Relaxed surfaces of CsNa3In4Te8 (Pccm)

Miller indices refer to the conventional cell with roughly a = 17.0 Å, b = 8.5 Å, c = 7.3 Å. A slab's termination, or an adsorbate's site, needn't be the most stable one. Unless it was free, the lattice is the bulk crystal's, which may come from another functional.

A (301) slab (6 Cs, 24 In, 18 Na and 48 Te atoms), relaxed in r2SCAN+rVV10 with the first 32 atoms held:
96
Lattice="8.5747 0 0 0 27.5325 0 0 0 29.0092" pbc="T T F"
Te 1.538 18.193 12.631
In 0 20.559 12.723
Na 4.287 20.552 12.714
Te 1.622 22.875 12.752
Te 6.953 4.657 12.929
In 0 6.974 12.957
Na 4.287 6.98 12.966
Te 7.036 9.339 13.049
Te 5.676 23.642 13.743
Te 2.765 9.956 13.847
Na 0 12.33 13.95
In 4.287 12.33 13.95
Cs 0 26.096 13.95
In 4.287 26.096 13.95
Te 2.765 14.704 14.053
Te 5.676 1.019 14.158
Te 7.036 15.321 14.851
In 0 17.687 14.943
Na 4.287 17.68 14.935
Te 6.953 20.003 14.972
Te 1.622 1.785 15.149
In 0 4.102 15.178
Na 4.287 4.108 15.186
Te 1.538 6.467 15.27
Te 2.899 20.77 15.963
Te 5.81 7.084 16.068
Na 0 9.458 16.171
In 4.287 9.458 16.171
Cs 0 23.224 16.171
In 4.287 23.224 16.171
Te 5.81 11.832 16.274
Te 2.899 25.679 16.378
Te 1.582 1.08 7.984
Te 1.772 23.852 8.22
Te 6.994 10.417 8.391
Te 7.314 15.258 8.545
Na 4.131 26.953 8.63
Cs 0.099 4.668 8.679
Na 4.846 13.325 8.71
In 0.559 26.285 8.696
In 8.249 12.813 9.014
Te 2.831 20.358 9.27
Te 5.677 2.111 9.394
Te 5.679 7.004 9.546
Te 2.767 15.544 9.494
Na 0.225 18.448 9.518
In 3.9 18.041 9.943
In 4.853 4.612 10.292
Te 6.972 25.606 10.322
Te 6.985 20.991 10.425
In 0.069 23.255 10.383
Na 4.105 23.211 10.458
Te 1.619 7.441 10.708
In 8.547 9.706 10.66
Na 4.481 9.774 10.807
Te 1.661 12.02 10.767
Te 2.887 26.571 11.548
Cs 0.012 1.535 11.575
Na 0.014 15.353 11.626
Te 5.928 12.813 11.717
In 4.25 1.507 11.779
In 4.366 15.154 11.785
Te 5.831 17.56 11.88
Te 2.813 3.936 12.054
Te 1.503 12.448 16.913
Na 4.182 14.546 17.249
In 0.012 14.844 17.166
In 8.473 1.251 17.32
Te 1.586 17.166 17.25
Te 6.883 3.572 17.363
Te 6.924 26.409 17.404
Na 4.219 1.137 17.551
Te 5.826 17.903 18.064
Na 8.341 6.68 18.366
In 4.326 20.318 18.383
Te 2.595 4.513 18.458
In 4.339 6.789 18.506
Te 2.743 9.099 18.498
Te 5.686 22.776 18.573
Cs 0.058 20.394 18.676
In 8.176 11.841 18.837
In 0.414 25.91 19.212
Na 4.6 11.56 19.385
Te 6.948 14.27 19.38
Na 4.162 25.53 19.506
Te 1.531 0.889 19.589
Te 7.164 9.513 19.564
In 3.777 17.09 19.755
Te 1.625 23.685 19.924
In 4.6 3.698 20.184
Te 2.953 14.633 20.344
Na 8.026 3.147 20.369
Te 5.533 1.254 20.633
Te 5.947 6.06 20.73
Te 3.059 19.554 20.805
Cs 0.063 16.958 21.205

A (112) slab (8 Cs, 32 In, 24 Na and 64 Te atoms), relaxed in r2SCAN+rVV10 with the first 42 atoms held:
128
Lattice="18.8975 0 0 7.7815 16.9194 0 0 0 29.4962" pbc="T T F"
Te 12.962 1.171 12.552
Te 15.397 9.057 12.825
In 1.945 4.23 13.109
Na 11.394 4.23 13.109
Te 7.228 8.569 13.057
In 5.836 12.69 13.109
Na 15.285 12.69 13.109
Te 19.451 8.35 13.161
Te 11.282 7.863 13.392
Te 13.717 15.749 13.665
In 15.014 2.565 13.899
In 18.905 11.025 13.899
Te 23.879 15.269 13.893
Na 5.839 2.439 13.959
Na 9.729 10.899 13.959
Te 17.906 15.065 13.989
Te 9.646 14.418 14.297
Te 4.06 5.444 14.541
In 9.449 0.779 14.748
Cs 18.897 0.779 14.748
Te 14.358 5.205 14.655
In 13.339 9.239 14.748
Cs 22.788 9.239 14.748
Te 8.431 4.813 14.841
Te 18.729 4.574 14.955
Te 20.923 12.519 15.199
Na 16.95 7.578 15.537
Te 12.664 11.872 15.507
Na 20.84 16.038 15.537
In 7.774 7.452 15.597
Te 6.69 11.668 15.603
In 11.665 15.912 15.597
Te 16.852 11.188 15.831
Te 11.506 2.155 16.104
Te 3.337 1.667 16.336
Te 15.561 1.449 16.44
Na 11.394 5.788 16.388
In 20.843 5.788 16.388
Na 15.285 14.247 16.388
In 24.734 14.247 16.388
Te 7.391 0.961 16.671
Te 9.827 8.847 16.944
In 16.801 15.501 7.689
Cs 7.752 14.482 7.821
Te 8.058 1.552 8.031
Te 18.683 1.564 8.15
Te 20.065 9.58 8.272
In 12.849 13.663 8.287
Te 7.053 8.892 8.533
Na 17.3 4.34 8.978
Te 16.79 7.974 9.037
Na 20.511 12.542 9.231
Te 19.31 15.694 9.534
Na 10.871 1.757 9.693
Te 12.316 10.354 9.701
Te 11.033 15.559 9.732
Te 14.663 6.221 9.839
Te 23.277 15.055 9.767
In 7.948 3.532 9.86
In 1.287 2.636 10.049
Na 15.532 10.905 9.954
Te 15.179 14.256 10.12
Na 5.993 0.247 10.323
Cs 3.851 7.624 10.254
In 6.293 10.663 10.313
Te 9.936 5.458 10.5
Na 9.489 8.798 10.45
In 18.813 9.367 10.641
Te 19.874 5.326 10.671
In 15.159 0.464 10.992
Te 5.704 4.439 11.2
In 13.23 8.103 11.329
In 17.223 15.792 11.344
Te 18.192 12.063 11.43
Te 8.097 12.449 11.393
Cs 7.729 16.106 11.353
Te 22.782 11.323 11.563
Te 16.92 2.476 11.81
Te 8.695 1.554 12.114
Te 2.752 1.679 12.19
Te 12.327 11.704 12.155
Na 20.881 14.429 12.214
In 11.619 14.481 12.219
In 7.789 5.919 12.328
Na 16.954 6.133 12.28
Na 5.834 3.885 17.216
In 14.999 4.099 17.168
Te 20.037 8.339 17.306
Na 9.688 12.508 17.282
In 18.951 12.456 17.277
Te 18.243 15.233 17.341
Te 14.093 8.463 17.383
Te 5.868 7.541 17.686
Te 7.788 15.614 17.933
Cs 22.84 10.831 18.143
Te 22.473 14.488 18.103
Te 12.377 14.874 18.067
In 9.559 1.914 18.167
In 13.347 11.145 18.152
Te 17.084 5.578 18.296
In 7.629 9.554 18.505
Te 2.914 4.691 18.825
In 3.976 0.651 18.856
Na 13.3 1.219 19.046
Te 12.852 4.56 18.996
Cs 18.937 2.393 19.242
Na 16.795 9.771 19.173
In 24.277 16.274 19.184
In 21.501 7.382 19.447
Te 15.39 12.681 19.376
Na 15.038 16.032 19.542
In 14.84 6.486 19.636
Te 8.126 3.797 19.657
Te 7.293 11.882 19.729
Na 11.917 8.26 19.804
Te 19.537 11.378 19.764
Te 18.253 16.583 19.796
Te 11.259 11.243 19.962
Na 10.059 14.395 20.265
Te 5.998 2.043 20.46
Na 5.488 5.678 20.519
Te 15.735 1.126 20.963
Te 2.724 0.438 21.224
In 17.721 13.274 21.209
Te 4.105 8.453 21.346
Te 14.73 8.466 21.465
Cs 22.818 12.455 21.675
In 13.769 11.436 21.807

A (101) slab (4 Cs, 16 In, 12 Na and 32 Te atoms), relaxed in r2SCAN+rVV10 with the first 24 atoms held:
64
Lattice="8.5747 0 0 0 18.3386 0 0 0 29.832" pbc="T T F"
Te 7.036 11.504 12.589
Te 1.622 2.68 12.738
Na 0 8.451 13.249
In 4.287 8.451 13.249
Cs 0 17.62 13.249
In 4.287 17.62 13.249
Te 1.622 14.221 13.76
Te 7.036 5.397 13.909
Te 2.765 6.324 14.309
Te 5.676 15.372 14.257
In 0 12.181 14.857
Na 4.287 12.171 14.853
In 0 3.283 14.975
Na 4.287 3.293 14.979
Te 5.81 9.14 15.523
Te 2.899 0.092 15.575
Te 1.538 10.067 15.923
Te 6.953 1.243 16.072
Na 0 7.013 16.583
In 4.287 7.013 16.583
Cs 0 16.183 16.583
In 4.287 16.183 16.583
Te 6.953 12.784 17.094
Te 1.538 3.96 17.243
Te 4.985 11.743 8.079
Te 2.677 2.848 8.54
In 7.104 13.279 8.746
Na 3.966 5.708 8.882
Te 1.137 12.57 9.116
Cs 8.147 0.8 9.193
Te 6.515 4.088 9.727
Na 0.448 9.594 10.137
Te 6.766 15.46 10.404
In 3.57 1.314 10.493
In 5.016 10.402 10.52
Te 1.704 6.846 10.761
Te 5.915 7.838 10.896
Te 2.784 16.979 10.909
In 8.543 4.796 11.425
In 0.06 13.636 11.547
Na 4.147 14.101 11.628
Na 4.276 4.765 11.917
Te 2.843 10.699 12.214
Te 5.705 1.509 12.273
Te 5.731 4.765 17.618
Te 2.87 13.955 17.559
Na 4.299 10.699 17.915
Na 4.427 1.363 18.204
In 8.515 1.828 18.285
In 0.031 10.668 18.407
Te 2.659 7.626 18.936
Te 5.79 16.824 18.923
Te 6.87 8.618 19.071
In 3.558 5.062 19.312
In 5.005 14.15 19.339
Te 1.809 0.004 19.428
Na 8.127 5.87 19.695
Te 2.059 11.376 20.105
Cs 0.428 14.664 20.639
Te 7.438 2.894 20.716
Na 4.609 9.756 20.95
In 1.47 2.185 21.086
Te 5.897 12.616 21.292
Te 3.589 3.721 21.753

A (301) slab (6 Cs, 24 In, 18 Na and 48 Te atoms), relaxed in r2SCAN+rVV10 with the first 40 atoms held:
96
Lattice="8.5747 0 0 0 27.5325 0 0 0 30.121" pbc="T T F"
Te 7.036 21.065 12.631
In 0 23.431 12.723
Na 4.287 23.424 12.714
Te 6.953 25.747 12.752
Te 1.622 7.529 12.929
In 0 9.846 12.957
Na 4.287 9.852 12.966
Te 1.538 12.211 13.049
Te 2.899 26.514 13.743
Te 5.81 12.828 13.847
Cs 0 1.436 13.95
In 4.287 1.436 13.95
Na 0 15.202 13.95
In 4.287 15.202 13.95
Te 5.81 17.576 14.053
Te 2.899 3.891 14.158
Te 1.538 18.193 14.851
In 0 20.559 14.943
Na 4.287 20.552 14.935
Te 1.622 22.875 14.972
Te 6.953 4.657 15.149
In 0 6.974 15.178
Na 4.287 6.98 15.186
Te 7.036 9.339 15.27
Te 5.676 23.642 15.963
Te 2.765 9.956 16.068
Na 0 12.33 16.171
In 4.287 12.33 16.171
Cs 0 26.096 16.171
In 4.287 26.096 16.171
Te 2.765 14.704 16.274
Te 5.676 1.019 16.378
Te 7.036 15.321 17.072
In 0 17.687 17.164
Na 4.287 17.68 17.155
Te 6.953 20.003 17.192
Te 1.622 1.785 17.37
In 0 4.102 17.398
Na 4.287 4.108 17.407
Te 1.538 6.467 17.49
Te 7.01 3.971 7.99
Te 6.794 26.735 8.227
Na 4.443 2.333 8.627
In 8.013 1.631 8.691
Cs 8.507 7.562 8.732
Te 2.909 5.036 9.395
Te 5.952 18.501 9.383
Te 5.612 23.317 9.361
Na 8.198 21.563 9.641
Te 2.884 9.955 9.678
In 4.721 20.9 9.987
Te 1.601 0.957 10.319
In 3.769 7.542 10.253
Te 1.594 23.884 10.441
In 8.498 26.137 10.388
Te 7.082 15.111 10.542
Na 4.443 26.175 10.52
Te 6.925 10.321 10.731
Na 4.495 12.991 10.803
In 8.123 12.782 11.207
Te 5.68 1.927 11.547
Cs 8.572 4.404 11.579
Te 2.712 15.568 11.637
In 4.339 17.851 11.615
Na 8.347 17.929 11.71
Te 2.666 20.18 11.696
In 4.33 4.407 11.782
Te 5.777 6.828 12.037
Te 2.797 20.705 18.084
In 4.244 23.125 18.339
Te 5.908 7.352 18.425
Na 0.228 9.604 18.411
In 4.235 9.682 18.506
Te 5.863 11.964 18.484
Cs 0.003 23.128 18.542
Te 2.895 25.606 18.574
In 0.451 14.75 18.914
Na 4.079 14.541 19.318
Te 1.65 17.212 19.39
Na 4.132 1.357 19.601
Te 1.493 12.422 19.579
In 0.077 1.396 19.733
Te 6.98 3.649 19.68
Te 6.974 26.576 19.802
In 4.806 19.99 19.868
In 3.854 6.633 20.134
Te 5.691 17.578 20.443
Na 0.376 5.97 20.48
Te 2.623 9.032 20.738
Te 5.666 22.497 20.726
Te 2.963 4.216 20.76
Cs 0.067 19.97 21.389
In 0.562 25.902 21.431
Na 4.132 25.199 21.494
Te 1.781 0.797 21.894
Te 1.564 23.562 22.131

A (512) slab (10 Cs, 40 In, 30 Na and 80 Te atoms), relaxed in r2SCAN+rVV10 with the first 60 atoms held:
160
Lattice="18.6231 0 0 -2.2347 23.7273 0 0 0 28.5077" pbc="T T F"
Te 7.078 16.778 12.037
Te 16.104 11.193 12.197
Te 8.57 21.21 12.302
Na 7.486 7.811 12.362
Na 16.798 7.811 12.362
Te -1.104 15.725 12.408
In 6.369 19.457 12.579
In 15.681 19.457 12.579
Te 8.057 4.333 12.696
Te 4.407 23.341 12.67
Te 4.324 6.336 12.935
Te 13.556 17.623 12.889
In 6.071 2.355 13.068
In 15.383 2.355 13.068
Na 4.954 14.219 13.068
Na 14.265 14.219 13.068
Te 5.663 10.814 13.247
Te 14.895 22.101 13.2
Te 13.396 0.377 13.439
Te 14.812 5.096 13.465
In 3.538 8.981 13.556
In 12.85 8.981 13.556
Te 1.7 12.712 13.727
Te 10.649 7.227 13.833
Na 2.421 20.627 13.773
Na 11.733 20.627 13.773
Te 3.115 17.244 13.938
Te 12.141 11.659 14.098
Cs 2.123 3.533 14.254
Cs 11.435 3.533 14.254
In 1.006 15.396 14.254
In 10.317 15.396 14.254
Te -0.818 19.133 14.41
Te 8.207 13.548 14.569
Na -0.41 10.166 14.735
Na 8.902 10.166 14.735
Te 0.674 23.566 14.675
Te 9.623 18.08 14.781
Te 17.369 1.969 15.043
In -1.527 21.812 14.951
In 7.784 21.812 14.951
Te 0.161 6.689 15.069
Te 15.051 8.691 15.308
Te 5.66 19.978 15.261
In 7.486 4.71 15.44
In 16.798 4.71 15.44
Na 6.369 16.574 15.44
Na 15.681 16.574 15.44
Te 9.233 0.729 15.572
Te 16.39 13.169 15.619
Te 5.5 2.732 15.811
Te 6.916 7.451 15.837
In 4.954 11.336 15.929
In 14.265 11.336 15.929
Te 12.427 15.067 16.099
Na 3.836 22.982 16.145
Na 13.148 22.982 16.145
Te 2.753 9.582 16.206
Te 13.842 19.599 16.311
Te 4.245 14.014 16.471
Te 1.442 1.527 7.921
Na 1.717 8.901 8.547
Te 3.095 6.067 8.595
Te 12.082 0.003 8.66
Te 8.495 19.003 8.654
Cs 15.592 22.394 8.746
Te 7.751 2.576 8.786
Te 17.305 7.935 8.848
Cs 6.158 22.339 8.753
In 1.434 3.88 9.044
In 10.111 21.044 9.15
Te 0.408 12.468 9.197
Na -0.813 15.386 9.224
In 9.563 4.405 9.365
Te 4.993 9.241 9.393
Na 8.727 15.995 9.362
Te 9.063 7.129 9.471
Te 14.777 14.274 9.6
Na 5.895 4.93 9.822
In 17.262 10.392 9.8
Te 16.478 18.809 9.897
In 6.97 10.884 9.975
Te 6.692 13.662 10.066
Na 15.344 5.318 10.184
Te 2.677 15.327 10.207
Te 15.943 1.96 10.331
Te 12.137 4.189 10.422
In 14.738 16.752 10.533
Te 12.505 20.919 10.522
Na 3.315 11.757 10.692
In 11.789 23.689 10.716
In 4.529 17.117 10.845
Te 13.528 8.581 10.864
Na 12.774 11.779 10.864
Te 4.181 19.862 10.866
Te 0.339 21.483 10.858
Te 4.029 2.544 11.11
In 11.335 6.821 11.092
In 2.134 6.584 11.197
Te 9.468 10.528 11.184
Te -0.019 4.772 11.312
In 1.985 23.514 11.346
Na 0.921 18.244 11.421
Te 10.99 15 11.523
Na 10.103 18.37 11.521
Cs 0.618 0.994 11.723
Cs 9.966 1.13 11.664
Te 1.321 9.228 11.826
In 8.838 13.179 11.831
In -0.403 13.038 11.877
In 11.726 17.754 16.631
In 2.485 17.613 16.676
Te 10.001 21.564 16.681
Cs 3.591 5.935 16.844
Cs 12.94 6.071 16.785
Na 1.22 12.423 16.987
Te 0.333 15.793 16.985
Na 10.402 12.549 17.086
Te 13.576 2.294 17.196
In 9.338 7.278 17.162
In 11.424 0.482 17.311
Te 1.855 20.265 17.324
In 2.222 0.244 17.415
Te 9.529 4.521 17.398
Te 10.984 9.309 17.649
Te 7.142 10.931 17.642
Na -1.451 19.014 17.644
Te 16.418 22.211 17.643
In 6.793 13.675 17.663
In -0.466 7.104 17.791
Na 8.008 19.036 17.816
Te 17.441 9.874 17.985
In 15.208 14.04 17.975
Te 1.421 2.876 18.086
Te 16.237 5.105 18.177
Na 16.836 1.747 18.324
Te 8.646 15.465 18.3
Te 4.631 17.13 18.442
In 4.353 19.909 18.532
Te 13.468 11.983 18.611
Na 7.663 2.135 18.686
In 12.684 20.401 18.708
Te 15.169 16.518 18.908
Te 2.26 23.664 19.036
In 3.995 2.66 19.143
Na 2.596 14.797 19.146
Te 6.33 21.551 19.115
Na 12.135 15.407 19.284
Te 10.915 18.325 19.31
In 1.211 9.748 19.358
In 12.123 3.185 19.464
Te 5.807 4.49 19.722
Te 12.641 22.858 19.66
Te 1.475 7.062 19.848
Cs 14.354 8.398 19.762
Cs 5.165 8.454 19.754
Te 10.463 0.999 19.913
Te 2.828 11.79 19.854
Na 9.606 21.891 19.96
Te 12.116 5.538 20.587
